Relaxed structures: Pa-3 RuSe2(100) on F-43m CdS(110)

2 cells of RuSe2(100) on 3 of CdS(110), with [010] along [001]; the film is strained by +4.4% and −1.6% in the plane and −0.5% along its normal. The learned potential PET-MAD placed the film on the substrate, for up to three pairs of terminations. DFT then relaxed up to 6 Å on each side of the interface, with the rest of the substrate held and the rest of the film rigid, and the same atoms of each slab alone.

The interface (33 Cd, 32 Ru, 33 S and 64 Se atoms), relaxed in r2SCAN+rVV10:
162
Lattice="0 5.862 0 -12.4352 0 0 0 0 57.6" pbc="T T F"
S -10.355 1.59 6.524
S -6.21 1.59 6.524
S -2.065 1.59 6.524
Cd -12.429 0.443 7.173
Cd -8.283 0.443 7.173
Cd -4.138 0.443 7.173
Cd -10.358 2.965 8.621
Cd -6.213 2.965 8.621
Cd -2.067 2.965 8.621
S -12.43 4.418 8.79
S -8.285 4.418 8.79
S -4.14 4.418 8.79
S -10.359 1.511 10.762
S -6.214 1.511 10.762
S -2.069 1.511 10.762
Cd -12.432 0.048 10.856
Cd -8.287 0.048 10.856
Cd -4.142 0.048 10.856
Cd -10.363 2.931 12.866
Cd -6.218 2.931 12.866
Cd -2.072 2.931 12.866
S -8.29 4.396 12.866
S -4.145 4.396 12.866
S 0 4.396 12.866
Cd -8.29 0 14.938
Cd -4.145 0 14.938
Cd 0 0 14.938
S -10.363 1.466 14.938
S -6.218 1.466 14.938
S -2.072 1.466 14.938
Cd -10.363 2.931 17.011
Cd -6.218 2.931 17.011
Cd -2.072 2.931 17.011
S -8.29 4.396 17.011
S -4.145 4.396 17.011
S 0 4.396 17.011
Cd -8.29 0 19.084
Cd -4.145 0 19.084
Cd 0 0 19.084
S -10.363 1.466 19.084
S -6.218 1.466 19.084
S -2.072 1.466 19.084
Cd -10.363 2.931 21.156
Cd -6.218 2.931 21.156
Cd -2.072 2.931 21.156
S -8.29 4.396 21.156
S -4.145 4.396 21.156
S 0 4.396 21.156
Cd -8.18 0.11 23.124
Cd -4.277 0.112 23.128
Cd -0.017 0.046 23.163
S -10.377 1.473 23.24
S -2.09 1.484 23.248
S -6.229 1.629 23.373
S -8.208 4.129 24.927
S -4.292 4.225 24.994
Cd -10.498 3.143 25.176
Cd -2.043 3.166 25.16
S -0.048 4.715 25.417
Cd -6.231 2.82 26.014
Cd -8.623 0.004 26.585
Cd -3.872 5.849 26.781
Cd -0.142 0.805 27.209
S -6.26 0.568 27.324
S -10.177 1.773 27.298
S -2.457 1.94 27.364
Se -5.731 3.429 28.914
Se -8.869 4.81 29.036
Se -2.623 4.831 29.046
Se -12.027 3.433 29.062
Ru -9.799 2.644 29.661
Ru -3.423 2.645 29.672
Ru -6.602 5.611 29.686
Ru -0.376 5.534 29.839
Se -10.46 0.409 30.343
Se -4.217 0.415 30.314
Se -7.327 1.988 30.268
Se -1.131 1.941 30.389
Se -10.39 3.346 31.913
Se -4.204 3.341 31.878
Se -7.286 4.898 31.899
Se -1.131 4.883 31.987
Ru -6.546 2.665 32.587
Ru -0.338 2.654 32.624
Ru -9.654 5.59 32.613
Ru -3.448 5.584 32.613
Se -11.997 0.429 33.34
Se -5.793 0.422 33.31
Se -8.883 1.965 33.311
Se -2.696 1.961 33.32
Se -12.008 3.351 34.876
Se -5.79 3.351 34.876
Se -8.899 4.897 34.873
Se -2.682 4.897 34.873
Ru -9.656 2.658 35.579
Ru -3.438 2.658 35.579
Ru -6.549 5.588 35.578
Ru -0.331 5.588 35.578
Se -10.412 0.416 36.28
Se -4.194 0.416 36.28
Se -7.306 1.963 36.281
Se -1.089 1.963 36.281
Se -10.413 3.346 37.839
Se -4.196 3.346 37.839
Se -7.304 4.893 37.838
Se -1.086 4.893 37.838
Ru -6.548 2.656 38.539
Ru -0.33 2.656 38.539
Ru -9.653 5.587 38.539
Ru -3.435 5.587 38.539
Se -12.004 0.419 39.242
Se -5.787 0.419 39.242
Se -8.901 1.967 39.243
Se -2.683 1.967 39.243
Se -12.008 3.351 40.8
Se -5.79 3.351 40.8
Se -8.899 4.897 40.797
Se -2.682 4.897 40.797
Ru -9.656 2.658 41.503
Ru -3.438 2.658 41.503
Ru -6.549 5.588 41.502
Ru -0.331 5.588 41.502
Se -10.412 0.416 42.204
Se -4.194 0.416 42.204
Se -7.306 1.963 42.205
Se -1.089 1.963 42.205
Se -10.413 3.346 43.763
Se -4.196 3.346 43.763
Se -7.304 4.893 43.762
Se -1.086 4.893 43.762
Ru -6.548 2.656 44.464
Ru -0.33 2.656 44.464
Ru -9.653 5.587 44.463
Ru -3.435 5.587 44.463
Se -12.004 0.419 45.166
Se -5.787 0.419 45.166
Se -8.901 1.967 45.167
Se -2.683 1.967 45.167
Se -11.981 3.362 46.725
Se -5.764 3.362 46.725
Se -8.87 4.887 46.723
Se -2.652 4.887 46.723
Ru -9.646 2.66 47.43
Ru -3.428 2.66 47.43
Ru -6.536 5.586 47.43
Ru -0.319 5.586 47.43
Se -10.427 0.425 48.107
Se -4.209 0.425 48.107
Se -7.321 1.962 48.106
Se -1.103 1.962 48.106
Se -10.46 3.36 49.758
Se -4.243 3.36 49.758
Se -7.351 4.886 49.759
Se -1.133 4.886 49.759
Ru -6.651 2.591 50.257
Ru -0.433 2.591 50.257
Ru -9.761 5.655 50.257
Ru -3.544 5.655 50.257
Se -11.985 0.443 51.058
Se -5.768 0.443 51.058
Se -8.879 1.947 51.059
Se -2.661 1.947 51.059

The strained slab of Pa-3 RuSe2(100) alone (32 Ru and 64 Se atoms), relaxed in r2SCAN+rVV10:
96
Lattice="0 5.862 0 -12.4352 0 0 0 0 35.84" pbc="T T F"
Se -11.99 3.371 6.882
Se -5.773 3.371 6.882
Se -8.882 4.881 6.882
Se -2.664 4.881 6.882
Ru -9.779 2.722 7.679
Ru -3.561 2.722 7.679
Ru -6.67 5.53 7.679
Ru -0.453 5.53 7.679
Se -10.479 0.435 8.212
Se -4.262 0.435 8.212
Se -7.37 1.955 8.212
Se -1.153 1.955 8.212
Se -10.448 3.365 9.825
Se -4.231 3.365 9.825
Se -7.339 4.887 9.825
Se -1.121 4.887 9.825
Ru -6.57 2.658 10.512
Ru -0.353 2.658 10.512
Ru -9.679 5.594 10.511
Ru -3.462 5.594 10.511
Se -12.025 0.428 11.225
Se -5.808 0.428 11.225
Se -8.916 1.962 11.225
Se -2.699 1.962 11.225
Se -12.031 3.353 12.775
Se -5.813 3.353 12.775
Se -8.923 4.899 12.773
Se -2.705 4.899 12.773
Ru -9.68 2.66 13.479
Ru -3.462 2.66 13.479
Ru -6.572 5.59 13.478
Ru -0.355 5.59 13.478
Se -10.435 0.418 14.18
Se -4.217 0.418 14.18
Se -7.33 1.965 14.181
Se -1.112 1.965 14.181
Se -10.437 3.348 15.739
Se -4.219 3.348 15.739
Se -7.327 4.895 15.738
Se -1.109 4.895 15.738
Ru -6.571 2.658 16.439
Ru -0.353 2.658 16.439
Ru -9.676 5.589 16.439
Ru -3.459 5.589 16.439
Se -12.028 0.421 17.142
Se -5.81 0.421 17.142
Se -8.924 1.969 17.143
Se -2.707 1.969 17.143
Se -12.031 3.353 18.7
Se -5.813 3.353 18.7
Se -8.923 4.899 18.697
Se -2.705 4.899 18.697
Ru -9.68 2.66 19.403
Ru -3.462 2.66 19.403
Ru -6.572 5.59 19.402
Ru -0.355 5.59 19.402
Se -10.435 0.418 20.104
Se -4.217 0.418 20.104
Se -7.33 1.965 20.105
Se -1.112 1.965 20.105
Se -10.437 3.348 21.663
Se -4.219 3.348 21.663
Se -7.327 4.895 21.662
Se -1.109 4.895 21.662
Ru -6.571 2.658 22.364
Ru -0.353 2.658 22.364
Ru -9.676 5.589 22.363
Ru -3.459 5.589 22.363
Se -12.028 0.421 23.066
Se -5.81 0.421 23.066
Se -8.924 1.969 23.067
Se -2.707 1.969 23.067
Se -12.005 3.364 24.625
Se -5.787 3.364 24.625
Se -8.893 4.889 24.623
Se -2.676 4.889 24.623
Ru -9.669 2.662 25.33
Ru -3.452 2.662 25.33
Ru -6.56 5.588 25.33
Ru -0.342 5.588 25.33
Se -10.45 0.426 26.007
Se -4.233 0.426 26.007
Se -7.344 1.964 26.006
Se -1.126 1.964 26.006
Se -10.484 3.362 27.658
Se -4.266 3.362 27.658
Se -7.374 4.888 27.659
Se -1.157 4.888 27.659
Ru -6.675 2.593 28.157
Ru -0.457 2.593 28.157
Ru -9.785 5.657 28.157
Ru -3.567 5.657 28.157
Se -12.009 0.445 28.958
Se -5.791 0.445 28.958
Se -8.902 1.949 28.959
Se -2.684 1.949 28.959
